Relaxed crystal structures

CaSb2O6 (P-31m), relaxed in r2SCAN+rVV10:
{"group": "P-31m", "cell": {"a": 5.254, "c": 4.982}, "sites": [["Ca", "1a", 0, 0, 0], ["Sb", "2d", "1/3", "2/3", 0.5], ["O", "6k", 0.3677, 0, 0.2808]]}

BaSb2B2O7 (R32), relaxed in r2SCAN+rVV10:
{"group": "R32", "cell": {"a": 5.094, "c": 21.799}, "sites": [["Ba", "3a", 0, 0, 0], ["Sb", "6c", 0, 0, 0.2088], ["B", "6c", 0, 0, 0.433], ["O", "3b", 0, 0, 0.5], ["O", "18f", 0.0275, 0.5648, 0.0741]]}

SrCa3La2Sb2O12 (P1), relaxed in r2SCAN+rVV10:
{"group": "P1", "cell": {"a": 5.705, "b": 5.894, "c": 8.189, "alpha": 90.06, "beta": 90.08, "gamma": 90.06}, "sites": [["Sr", "1a", -0.0003, 0, 0.0018], ["Ca", "1a", 0.488, 0.9551, 0.7496], ["Ca", "1a", 0.5001, 0.4032, 0.5015], ["Ca", "1a", 0.9859, 0.4483, 0.2534], ["La", "1a", 0.4721, 0.5026, -0.0002], ["La", "1a", 0.9754, 0.8993, 0.4985], ["Sb", "1a", 0.485, 0.9542, 0.2541], ["Sb", "1a", 0.9894, 0.451, 0.7476], ["O", "1a", 0.1003, 0.4922, 0.5191], ["O", "1a", 0.1743, 0.7267, 0.8066], ["O", "1a", 0.2029, 0.7666, 0.2122], ["O", "1a", 0.2709, 0.2684, 0.8039], ["O", "1a", 0.3131, 0.2379, 0.193], ["O", "1a", 0.381, 1.006, 0.4836], ["O", "1a", 0.5753, 0.9086, 0.0214], ["O", "1a", 0.6659, 0.6741, 0.3157], ["O", "1a", 0.7085, 0.6371, 0.6944], ["O", "1a", 0.7709, 0.1344, 0.3023], ["O", "1a", 0.8122, 0.1704, 0.6899], ["O", "1a", 0.8802, 0.4223, 0.98]]}

LiBa4Sb3O12 (Im-3m), relaxed in r2SCAN+rVV10:
{"group": "Im-3m", "cell": {"a": 8.215}, "sites": [["Li", "2a", 0, 0, 0], ["Ba", "8c", 0.25, 0.25, 0.25], ["Sb", "6b", 0, 0.5, 0.5], ["O", "12d", 0.25, 0, 0.5], ["O", "12e", 0.268, 0, 0]]}

KWSbO6 (Ima2), relaxed in r2SCAN+rVV10:
{"group": "Ima2", "cell": {"a": 7.176, "b": 10.108, "c": 7.482}, "sites": [["K", "4b", 0.25, 0.1541, 0], ["W", "4b", 0.25, 0.7391, 0.1805], ["Sb", "4a", 0, 0, 0.399], ["O", "4b", 0.25, 0.0784, 0.3921], ["O", "4b", 0.25, 0.6824, 0.4047], ["O", "8c", 0.0638, 0.6287, 0.7099], ["O", "8c", 0.0623, 0.628, 0.088]]}
